Relaxed structures: Pnma LaGaO3(110) on C2/c ZnSiO3(100)

1 cell of LaGaO3(110) on 1 of ZnSiO3(100), with [001] along [001]; the film is strained by −4.1% and −4.3% in the plane and +3.4% along its normal. The learned potential PET-MAD placed the film on the substrate, for up to three pairs of terminations. DFT then relaxed up to 6 Å on each side of the interface, with the rest of the substrate held and the rest of the film rigid, and the same atoms of each slab alone.

The interface (18 Ga, 18 La, 102 O, 16 Si and 16 Zn atoms), relaxed in r2SCAN+rVV10:
170
Lattice="5.2836 0 0 0 9.1084 0 0 0 53.76" pbc="T T F"
Zn 5.172 0.915 7.214
O 0.855 2.437 7.545
Zn 0.038 6.565 7.546
O 3.457 6.562 7.506
O 3.376 0.818 7.689
O 0.697 8.326 7.745
O 4.047 4.088 7.832
O 1.326 5.003 7.791
Si 2.955 5.248 8.245
Si 0.297 3.71 8.273
Si 3.31 0.793 9.27
Si 0.705 8.4 9.385
O 4.833 0.364 9.838
O 2.199 8.814 9.85
O 0.362 3.775 9.91
O 2.956 5.303 9.886
O 0.28 6.927 9.942
O 2.929 2.171 10.034
Zn 1.35 2.385 11.043
Zn 3.999 3.555 11.046
Zn 3.976 6.663 11.014
Zn 1.368 5.464 11.084
O 5.099 2.204 12.161
O 2.351 3.783 12.178
O 4.993 5.326 12.178
O 2.457 6.904 12.161
O 3.324 0.255 12.348
O 0.682 8.853 12.348
Si 4.79 0.774 12.841
Si 2.149 8.335 12.841
Si 2.346 3.781 13.809
Si 4.987 5.328 13.809
O 3.812 4.299 14.302
O 1.171 4.809 14.302
O 4.785 0.771 14.473
O 2.037 2.35 14.489
O 4.679 6.758 14.489
O 2.143 8.337 14.473
Zn 3.119 0.946 15.592
Zn 0.477 2.155 15.592
Zn 3.119 6.954 15.592
Zn 0.477 8.162 15.592
O 1.452 0.771 16.711
O 4.2 2.35 16.695
O 1.559 6.758 16.695
O 4.094 8.337 16.711
O 2.425 4.299 16.882
O 5.067 4.809 16.882
Si 3.892 3.781 17.375
Si 1.25 5.328 17.375
Si 1.447 0.774 18.343
Si 4.089 8.335 18.343
O 2.913 0.255 18.835
O 0.272 8.853 18.835
O 1.153 2.223 18.986
O 3.912 3.821 19.01
O 1.252 5.295 19.016
O 3.763 6.898 19.004
Zn 4.922 2.42 20.119
Zn 2.236 3.599 20.129
Zn 4.842 5.53 20.081
Zn 2.239 6.694 20.149
O 3.327 2.172 21.092
O 0.637 6.904 21.145
O 1.443 0.282 21.3
O 3.228 5.319 21.303
O 4.064 8.775 21.345
O 0.66 3.614 21.4
Si 2.93 0.77 21.785
Si 0.29 8.334 21.817
Si 3.28 5.318 22.937
Si 0.657 3.691 23.026
O 2.895 0.977 23.376
O 4.764 4.783 23.428
O 0.321 8.346 23.413
O 2.215 4.125 23.465
O 2.958 6.675 23.694
O 0.253 2.41 23.933
Zn 3.598 2.58 24.215
Zn 4.382 7.459 24.618
La 1.502 0.26 25.16
O 0.55 7.099 25.898
O 3.724 8.852 25.938
O 2.831 2.372 25.97
Ga 4.095 1.473 26.993
Ga 1.607 6.215 27.017
O 0.541 0.848 27.387
O 3.104 5.305 27.465
La 4.314 7.65 27.931
La 1.615 3.093 28.009
O 4.511 2.985 28.185
O 0.463 5.376 28.225
O 1.883 7.6 28.266
O 3.109 0.859 28.447
Ga 4.197 4.65 29.045
Ga 1.561 0.115 29.195
O 5.25 8.529 29.97
O 2.732 3.905 30.083
O 1.26 1.734 30.204
O 3.936 6.258 30.212
La 1.53 6.213 30.323
La 4.148 1.689 30.439
O 0.089 4.113 30.559
O 2.599 8.581 30.738
Ga 1.501 3.201 31.459
Ga 4.168 7.778 31.455
O 0.394 6.911 32.296
O 2.793 2.245 32.529
La 4.192 4.781 32.528
O 4.479 0.198 32.594
La 1.551 0.126 32.749
O 0.154 2.659 32.748
O 1.837 4.71 32.678
O 3.038 7.103 32.979
Ga 4.156 1.695 33.797
Ga 1.513 6.249 33.795
O 5.274 5.399 34.616
O 2.877 0.731 34.85
La 1.477 3.265 34.847
O 1.192 7.79 34.91
O 3.833 3.196 34.994
O 0.233 1.144 35.065
La 4.118 7.716 35.067
O 2.63 5.585 35.297
Ga 1.513 0.178 36.114
Ga 4.156 4.734 36.113
O 0.394 3.878 36.931
La 4.192 1.748 37.163
O 4.479 6.273 37.23
O 2.793 8.32 37.164
O 1.837 1.677 37.313
La 1.551 6.201 37.384
O 0.154 8.735 37.383
O 3.038 4.07 37.614
Ga 1.513 3.216 38.43
Ga 4.156 7.77 38.432
O 5.274 2.366 39.251
La 1.477 0.232 39.482
O 1.192 4.757 39.545
O 2.877 6.807 39.485
O 3.833 0.163 39.629
La 4.118 4.683 39.702
O 0.233 7.219 39.7
O 2.63 2.552 39.932
Ga 4.156 1.701 40.749
Ga 1.513 6.254 40.749
O 0.439 0.91 41.493
O 2.9 5.34 41.701
La 4.162 7.778 41.779
La 1.514 3.226 41.919
O 1.794 7.762 41.933
O 4.415 3.228 41.958
O 0.251 5.6 42.086
O 3.052 1.02 42.267
Ga 1.483 0.225 43.001
Ga 4.131 4.786 43.162
O 5.214 8.568 43.729
O 2.625 3.958 43.998
O 1.109 1.746 44.142
O 3.813 6.422 44.103
La 1.447 6.349 44.158
La 3.987 1.775 44.376
O 5.246 4.168 44.651
O 2.558 8.639 44.652
Ga 1.41 3.283 45.234
Ga 4.319 7.887 45.241
O 0.551 7.173 46.122
O 4.424 0.4 46.309
La 1.468 0.233 46.57
O 2.172 2.423 46.571

The strained slab of Pnma LaGaO3(110) alone (18 Ga, 18 La and 54 O atoms), relaxed in r2SCAN+rVV10:
90
Lattice="5.2836 0 0 0 9.1084 0 0 0 34.56" pbc="T T F"
La 1.538 0.194 6.704
O 0.921 7.12 6.849
O 3.839 9.069 7.062
O 2.485 2.307 7.274
Ga 3.989 1.567 8.145
Ga 1.629 6.212 8.183
O 0.468 0.808 8.686
O 3.066 5.286 8.722
La 4.311 7.703 9.022
La 1.567 3.12 9.236
O 4.484 3.026 9.296
O 0.396 5.49 9.365
O 1.922 7.663 9.367
O 3.094 0.878 9.65
Ga 4.175 4.678 10.226
Ga 1.543 0.13 10.39
O 5.242 8.473 11.113
O 2.761 3.877 11.294
O 1.227 1.713 11.435
O 3.901 6.252 11.416
La 1.519 6.239 11.479
La 4.135 1.687 11.617
O 0.115 4.128 11.687
O 2.587 8.578 11.913
Ga 1.497 3.212 12.639
Ga 4.16 7.777 12.625
O 0.39 6.92 13.467
O 2.789 2.253 13.7
La 4.188 4.79 13.699
O 4.474 0.206 13.765
O 1.832 4.719 13.849
La 1.547 0.135 13.92
O 0.149 2.668 13.919
O 3.033 7.111 14.15
Ga 4.152 1.704 14.968
Ga 1.509 6.258 14.966
O 5.269 5.408 15.787
O 2.873 0.74 16.021
La 1.473 3.274 16.018
O 1.187 7.799 16.081
O 0.229 1.153 16.236
O 3.829 3.205 16.165
La 4.113 7.725 16.238
O 2.626 5.594 16.468
Ga 1.508 0.187 17.285
Ga 4.151 4.742 17.284
O 0.39 3.887 18.102
La 4.188 1.757 18.334
O 2.789 8.329 18.335
O 4.474 6.282 18.401
O 1.832 1.686 18.484
La 1.547 6.21 18.555
O 0.149 8.744 18.554
O 3.033 4.078 18.785
Ga 1.509 3.225 19.601
Ga 4.152 7.779 19.603
O 5.269 2.375 20.422
La 1.473 0.24 20.653
O 1.187 4.766 20.717
O 2.873 6.815 20.656
O 3.829 0.172 20.8
La 4.113 4.692 20.873
O 0.229 7.228 20.872
O 2.626 2.561 21.103
Ga 4.151 1.71 21.92
Ga 1.508 6.262 21.92
O 0.434 0.918 22.664
O 2.895 5.348 22.872
La 4.158 7.786 22.95
La 1.509 3.234 23.09
O 4.41 3.236 23.128
O 1.789 7.771 23.104
O 0.246 5.609 23.257
O 3.047 1.028 23.438
Ga 1.479 0.234 24.172
Ga 4.126 4.794 24.333
O 5.21 8.576 24.9
O 2.62 3.967 25.169
O 1.104 1.754 25.313
La 1.442 6.357 25.329
O 3.809 6.43 25.274
La 3.982 1.783 25.546
O 5.242 4.177 25.822
O 2.554 8.648 25.823
Ga 1.406 3.292 26.405
Ga 4.314 7.896 26.412
O 0.547 7.181 27.293
O 4.42 0.409 27.48
La 1.464 0.241 27.741
O 2.168 2.432 27.742

The interface (18 Ga, 18 La, 102 O, 16 Si and 16 Zn atoms), relaxed in r2SCAN+rVV10:
170
Lattice="5.2836 0 0 0 9.1084 0 0 0 53.76" pbc="T T F"
Zn 5.172 0.915 7.287
O 0.855 2.437 7.618
Zn 0.038 6.565 7.618
O 3.457 6.562 7.578
O 3.376 0.818 7.762
O 0.697 8.326 7.818
O 4.047 4.088 7.904
O 1.326 5.003 7.864
Si 0.297 3.71 8.345
Si 2.955 5.248 8.318
Si 3.31 0.793 9.343
Si 0.705 8.4 9.457
O 4.833 0.364 9.911
O 2.199 8.814 9.922
O 0.362 3.775 9.982
O 2.956 5.303 9.959
O 0.28 6.927 10.015
O 2.929 2.171 10.107
Zn 1.35 2.385 11.116
Zn 3.999 3.555 11.118
Zn 3.976 6.663 11.087
Zn 1.368 5.464 11.156
O 5.099 2.204 12.234
O 2.457 6.904 12.234
O 2.351 3.783 12.25
O 4.993 5.326 12.25
O 3.324 0.255 12.421
O 0.682 8.853 12.421
Si 4.79 0.774 12.914
Si 2.149 8.335 12.914
Si 2.346 3.781 13.882
Si 4.987 5.328 13.882
O 3.812 4.299 14.374
O 1.171 4.809 14.374
O 4.785 0.771 14.545
O 2.143 8.337 14.545
O 2.037 2.35 14.562
O 4.679 6.758 14.562
Zn 3.119 0.946 15.664
Zn 0.477 2.155 15.664
Zn 3.119 6.954 15.664
Zn 0.477 8.162 15.664
O 1.452 0.771 16.784
O 4.2 2.35 16.767
O 1.559 6.758 16.767
O 4.094 8.337 16.784
O 2.425 4.299 16.955
O 5.067 4.809 16.955
Si 3.892 3.781 17.447
Si 1.25 5.328 17.447
Si 1.447 0.774 18.415
Si 4.089 8.335 18.415
O 2.913 0.255 18.908
O 0.272 8.853 18.908
O 1.137 2.195 19.117
O 3.895 3.769 19.073
O 1.225 5.326 19.079
O 3.753 6.919 19.113
Zn 4.86 2.406 20.215
Zn 2.207 3.605 20.2
Zn 4.828 5.519 20.167
Zn 2.186 6.718 20.215
O 3.146 5.212 21.233
O 3.283 2.216 21.307
O 0.626 6.818 21.349
O 0.56 3.729 21.401
O 1.699 0.046 21.458
O 4.383 8.991 21.473
Si 3.081 0.737 21.926
Si 0.449 8.266 22.059
Si 3.134 5.464 22.845
Si 0.546 3.858 23.015
O 3.221 6.991 23.17
O 4.39 4.562 23.474
O 1.849 4.683 23.512
O 3.053 0.878 23.553
O 0.447 8.355 23.675
O 0.411 2.489 23.884
Zn 3.726 2.643 24.149
Zn 3.918 8.187 24.457
La 1.419 0.711 25.368
O 2.784 2.798 25.817
O 4.459 0.473 25.94
O 2.601 7.715 25.942
Ga 4.045 2.062 26.978
Ga 1.524 6.795 27.024
O 0.105 5.741 27.349
O 0.378 1.75 27.92
La 1.544 3.778 27.875
La 4.042 8.187 28.04
O 2.942 1.149 28.121
O 3.895 3.615 28.186
O 1.095 8.196 28.188
O 2.704 6.053 28.307
Ga 4.217 5.224 29.129
Ga 1.473 0.69 29.179
O 0.468 4.467 29.956
O 4.484 6.807 30.214
O 1.79 2.233 30.345
La 4.17 2.273 30.252
O 2.751 8.839 30.292
O 0.117 0.215 30.44
La 1.57 6.738 30.459
O 3.074 4.609 30.675
Ga 1.526 3.761 31.477
Ga 4.158 8.304 31.469
O 0.002 2.902 32.299
La 1.488 0.772 32.531
O 2.887 7.344 32.532
O 1.201 5.297 32.597
O 3.843 0.701 32.681
La 4.129 5.225 32.752
O 0.243 7.758 32.751
O 2.642 3.093 32.982
Ga 4.167 2.24 33.798
Ga 1.524 6.794 33.8
O 0.406 1.389 34.619
La 4.203 8.364 34.85
O 4.488 3.781 34.913
O 2.803 5.83 34.853
O 1.847 8.295 34.997
La 1.562 3.707 35.07
O 0.163 6.243 35.068
O 3.05 1.576 35.3
Ga 1.524 0.724 36.117
Ga 4.167 5.277 36.117
O 0.002 8.977 36.935
O 1.201 2.264 37.233
O 2.887 4.311 37.167
La 1.488 6.847 37.166
O 3.843 6.776 37.316
La 4.129 2.192 37.388
O 0.243 4.725 37.386
O 2.642 0.06 37.617
Ga 1.524 3.761 38.435
Ga 4.167 8.315 38.433
O 0.406 7.465 39.254
O 4.488 0.748 39.549
O 2.803 2.797 39.488
La 4.203 5.331 39.485
O 1.847 5.262 39.633
La 1.562 0.673 39.705
O 0.163 3.21 39.704
O 3.05 7.651 39.935
Ga 4.167 2.244 40.752
Ga 1.524 6.8 40.752
O 5.282 5.932 41.573
O 2.885 1.233 41.73
La 1.486 3.808 41.757
O 1.232 8.306 41.906
O 0.261 1.699 41.99
O 3.849 3.711 42.035
La 4.14 8.289 42.011
O 2.644 6.079 42.198
Ga 1.576 0.748 43.038
Ga 4.128 5.298 43.104
O 0.381 4.476 43.884
O 1.993 2.29 44.129
O 4.43 6.92 44.075
O 0.16 0.326 44.245
O 2.758 8.844 44.198
La 4.314 2.366 44.264
La 1.55 6.792 44.267
O 2.993 4.784 44.801
Ga 1.547 3.787 45.189
Ga 4.372 8.337 45.366
O 0.524 2.873 46.321
O 0.68 7.728 46.256
La 1.54 0.724 46.406
O 3.813 0.579 46.502

The strained slab of Pnma LaGaO3(110) alone (18 Ga, 18 La and 54 O atoms), relaxed in r2SCAN+rVV10:
90
Lattice="5.2836 0 0 0 9.1084 0 0 0 34.56" pbc="T T F"
La 1.507 0.732 6.944
O 4.511 0.863 6.912
O 2.371 2.825 7.132
O 2.506 7.71 7.068
Ga 3.954 2.224 8.037
Ga 1.499 6.786 8.203
O 0.054 5.787 8.588
O 2.87 1.135 9.146
La 1.481 3.778 9.119
La 4.022 8.217 9.129
O 0.267 1.728 9.21
O 3.892 3.651 9.311
O 1.053 8.273 9.271
O 2.667 6.096 9.5
Ga 4.194 5.266 10.286
Ga 1.465 0.715 10.355
O 0.397 4.488 11.189
La 4.183 2.281 11.393
O 4.48 6.854 11.35
O 2.785 8.866 11.391
O 1.813 2.263 11.49
La 1.551 6.763 11.631
O 0.16 0.223 11.659
O 3.041 4.64 11.821
Ga 1.521 3.775 12.647
Ga 4.154 8.32 12.624
O 5.282 2.913 13.462
La 1.483 0.783 13.693
O 2.883 7.355 13.694
O 3.839 0.712 13.843
O 1.197 5.308 13.76
La 4.125 5.236 13.914
O 0.238 7.769 13.913
O 2.638 3.104 14.144
Ga 4.162 2.251 14.96
Ga 1.52 6.805 14.962
O 0.402 1.4 15.781
O 2.798 5.841 16.015
La 4.198 8.375 16.012
O 4.484 3.792 16.076
La 1.558 3.718 16.232
O 0.159 6.254 16.231
O 1.842 8.306 16.16
O 3.045 1.587 16.462
Ga 1.52 0.735 17.279
Ga 4.163 5.288 17.279
O 5.282 8.988 18.097
O 2.883 4.322 18.33
La 1.483 6.858 18.328
O 1.197 2.275 18.395
La 4.125 2.203 18.55
O 0.238 4.736 18.549
O 3.839 6.787 18.479
O 2.638 0.071 18.779
Ga 1.52 3.772 19.597
Ga 4.162 8.326 19.595
O 0.402 7.476 20.417
La 4.198 5.342 20.648
O 4.484 0.759 20.711
O 2.798 2.808 20.65
O 1.842 5.273 20.795
La 1.558 0.684 20.868
O 0.159 3.221 20.866
O 3.045 7.662 21.097
Ga 4.163 2.255 21.914
Ga 1.52 6.811 21.914
O 5.278 5.943 22.735
O 2.881 1.244 22.892
La 1.481 3.819 22.919
O 1.227 8.317 23.069
O 0.257 1.71 23.152
O 3.845 3.722 23.198
La 4.136 8.3 23.174
O 2.64 6.09 23.36
Ga 1.571 0.759 24.2
Ga 4.124 5.309 24.266
O 0.377 4.487 25.046
O 4.425 6.931 25.237
O 1.988 2.301 25.291
O 0.155 0.337 25.407
La 4.31 2.377 25.426
La 1.545 6.803 25.429
O 2.754 8.855 25.36
O 2.989 4.795 25.963
Ga 1.543 3.798 26.351
Ga 4.367 8.348 26.529
O 0.676 7.739 27.418
O 0.519 2.884 27.483
La 1.535 0.735 27.568
O 3.809 0.59 27.664

The interface (18 Ga, 18 La, 102 O, 16 Si and 16 Zn atoms), relaxed in r2SCAN+rVV10:
170
Lattice="5.2836 0 0 0 9.1084 0 0 0 53.76" pbc="T T F"
Zn 5.172 0.915 7.205
O 0.855 2.437 7.536
Zn 0.038 6.565 7.537
O 3.457 6.562 7.497
O 3.376 0.818 7.68
O 0.697 8.326 7.736
O 4.047 4.088 7.822
O 1.326 5.003 7.782
Si 2.955 5.248 8.236
Si 0.297 3.71 8.264
Si 3.31 0.793 9.261
Si 0.705 8.4 9.376
O 4.833 0.364 9.829
O 2.199 8.814 9.841
O 0.362 3.775 9.9
O 2.956 5.303 9.877
O 0.28 6.927 9.933
O 2.929 2.171 10.025
Zn 1.35 2.385 11.034
Zn 3.999 3.555 11.036
Zn 3.976 6.663 11.005
Zn 1.368 5.464 11.074
O 5.099 2.204 12.152
O 2.351 3.783 12.169
O 4.993 5.326 12.169
O 2.457 6.904 12.152
O 3.324 0.255 12.339
O 0.682 8.853 12.339
Si 4.79 0.774 12.832
Si 2.149 8.335 12.832
Si 2.346 3.781 13.8
Si 4.987 5.328 13.8
O 3.812 4.299 14.293
O 1.171 4.809 14.293
O 4.785 0.771 14.463
O 2.037 2.35 14.48
O 4.679 6.758 14.48
O 2.143 8.337 14.463
Zn 3.119 0.946 15.583
Zn 0.477 2.155 15.583
Zn 3.119 6.954 15.583
Zn 0.477 8.162 15.583
O 1.452 0.771 16.702
O 4.2 2.35 16.686
O 1.559 6.758 16.686
O 4.094 8.337 16.702
O 2.425 4.299 16.873
O 5.067 4.809 16.873
Si 3.892 3.781 17.365
Si 1.25 5.328 17.365
Si 1.447 0.774 18.334
Si 4.089 8.335 18.334
O 2.913 0.255 18.826
O 0.272 8.853 18.826
O 1.143 2.197 19.032
O 3.898 3.766 18.992
O 1.236 5.323 18.997
O 3.757 6.914 19.021
Zn 4.871 2.407 20.133
Zn 2.224 3.602 20.117
Zn 4.848 5.523 20.076
Zn 2.205 6.711 20.139
O 3.301 2.204 21.226
O 3.193 5.23 21.161
O 0.638 6.845 21.244
O 0.584 3.732 21.305
O 1.602 0.135 21.409
O 4.276 8.905 21.389
Si 3.037 0.738 21.857
Si 0.394 8.273 21.97
Si 3.207 5.446 22.778
Si 0.591 3.835 22.923
O 3.052 6.952 23.172
O 2.047 4.421 23.394
O 4.577 4.746 23.395
O 3.024 0.88 23.485
O 0.35 8.324 23.587
O 0.297 2.477 23.765
Zn 3.643 2.726 24.091
Zn 3.83 8.168 24.389
La 1.354 0.699 25.24
O 2.731 2.801 25.752
O 4.406 0.42 25.924
O 2.419 7.653 25.908
Ga 3.838 1.948 26.998
Ga 1.394 6.644 26.991
O 0.022 5.531 27.418
O 2.357 1.063 27.679
La 3.888 8.141 27.93
La 1.395 3.528 28.055
O 3.743 3.427 28.239
O 2.607 5.907 28.211
O 5.133 1.401 28.323
O 0.94 7.967 28.266
Ga 4.085 5.102 29.061
Ga 1.34 0.526 29.193
O 2.927 8.886 30.017
O 0.225 4.322 30.1
O 1.683 2.15 30.235
O 4.335 6.669 30.242
La 1.436 6.644 30.321
La 4.081 2.101 30.426
O 2.846 4.542 30.539
O 0.294 9.05 30.713
Ga 1.446 3.622 31.47
Ga 4.052 8.197 31.463
O 2.549 7.333 32.302
O 0.15 2.667 32.535
La 4.034 5.203 32.533
O 3.748 0.62 32.6
O 1.106 5.133 32.684
La 1.392 0.548 32.755
O 2.789 3.082 32.754
O 5.189 7.525 32.984
Ga 4.07 2.117 33.802
Ga 1.43 6.671 33.801
O 2.953 5.821 34.622
O 0.066 1.153 34.856
La 1.466 3.687 34.853
O 1.751 8.212 34.916
O 4.393 3.618 35
O 2.71 1.566 35.071
La 4.109 8.138 35.073
O 0.312 6.007 35.303
Ga 1.43 0.6 36.12
Ga 4.071 5.156 36.119
O 2.549 4.3 36.937
La 4.034 2.17 37.169
O 3.748 6.695 37.235
O 0.15 8.742 37.17
O 1.106 2.099 37.319
O 2.789 0.049 37.389
La 1.392 6.623 37.39
O 5.189 4.492 37.62
Ga 1.43 3.638 38.436
Ga 4.07 8.193 38.438
O 2.953 2.788 39.257
La 1.466 0.654 39.488
O 0.066 7.229 39.491
O 4.393 0.585 39.635
O 1.751 5.179 39.551
La 4.109 5.105 39.708
O 2.71 7.641 39.706
O 0.312 2.974 39.938
Ga 4.071 2.123 40.754
Ga 1.43 6.676 40.755
O 2.575 1.236 41.53
O 0.064 5.745 41.727
La 1.411 3.644 41.912
La 4.043 8.222 41.854
O 3.783 3.638 41.968
O 2.715 6.015 42.046
O 1.143 8.169 41.968
O 5.219 1.481 42.212
Ga 1.493 0.653 43.019
Ga 4.064 5.177 43.148
O 1.942 2.266 44.016
O 0.232 4.326 44.003
O 4.358 6.844 44.024
O 2.865 8.861 44.03
La 1.493 6.75 44.136
La 4.25 2.154 44.359
O 0.288 0.214 44.464
O 2.855 4.741 44.733
Ga 1.485 3.666 45.215
Ga 4.355 8.161 45.353
O 0.679 7.48 46.238
O 0.586 2.664 46.384
O 3.745 0.312 46.553
La 1.463 0.481 46.558

The strained slab of Pnma LaGaO3(110) alone (18 Ga, 18 La and 54 O atoms), relaxed in r2SCAN+rVV10:
90
Lattice="5.2836 0 0 0 9.1084 0 0 0 34.56" pbc="T T F"
La 1.44 0.712 6.703
O 4.449 0.856 6.887
O 2.229 7.655 7.014
O 2.225 2.792 7.128
Ga 3.791 2.11 8.076
Ga 1.368 6.647 8.206
O 0.007 5.552 8.664
O 2.514 0.968 8.898
La 3.899 8.164 9.059
La 1.353 3.541 9.246
O 3.768 3.459 9.367
O 2.631 5.981 9.394
O 0.906 8.011 9.431
O 5.208 1.428 9.454
Ga 4.073 5.12 10.258
Ga 1.355 0.537 10.384
O 2.929 8.841 11.179
O 0.161 4.293 11.339
O 1.716 2.137 11.423
O 4.35 6.669 11.433
La 1.435 6.652 11.505
La 4.099 2.087 11.575
O 2.806 4.554 11.682
O 0.291 9.06 11.89
Ga 1.445 3.616 12.65
Ga 4.055 8.193 12.64
O 2.551 7.328 13.475
O 0.152 2.662 13.708
La 4.037 5.198 13.707
O 3.75 0.615 13.774
La 1.394 0.543 13.928
O 2.792 3.076 13.927
O 1.109 5.127 13.857
O 5.191 7.52 14.158
Ga 4.073 2.112 14.976
Ga 1.432 6.666 14.974
O 2.955 5.816 15.795
O 0.068 1.148 16.029
La 1.468 3.682 16.026
O 1.754 8.207 16.09
O 2.712 1.561 16.244
O 4.396 3.613 16.173
La 4.111 8.133 16.246
O 0.315 6.002 16.476
Ga 1.432 0.595 17.293
Ga 4.073 5.151 17.293
O 2.551 4.295 18.111
La 4.037 2.165 18.342
O 0.152 8.737 18.343
O 3.75 6.69 18.409
O 1.109 2.094 18.492
O 2.792 0.043 18.562
La 1.394 6.618 18.564
O 5.191 4.487 18.793
Ga 1.432 3.633 19.609
Ga 4.073 8.187 19.611
O 2.955 2.783 20.43
La 1.468 0.649 20.661
O 1.754 5.174 20.725
O 0.068 7.224 20.664
O 4.396 0.58 20.809
La 4.111 5.1 20.881
O 2.712 7.636 20.88
O 0.315 2.969 21.111
Ga 4.073 2.118 21.928
Ga 1.432 6.671 21.928
O 2.577 1.231 22.703
O 0.067 5.739 22.901
La 4.046 8.217 23.028
La 1.413 3.639 23.086
O 3.786 3.633 23.141
O 1.145 8.164 23.141
O 2.718 6.01 23.219
O 5.222 1.476 23.385
Ga 1.495 0.648 24.192
Ga 4.067 5.172 24.322
O 1.944 2.261 25.189
O 0.235 4.321 25.176
O 4.36 6.839 25.197
O 2.868 8.856 25.203
La 1.496 6.745 25.309
La 4.252 2.149 25.533
O 0.29 0.209 25.637
O 2.858 4.736 25.906
Ga 1.488 3.661 26.389
Ga 4.357 8.156 26.527
O 0.681 7.475 27.411
O 0.588 2.659 27.557
O 3.748 0.307 27.726
La 1.465 0.476 27.731
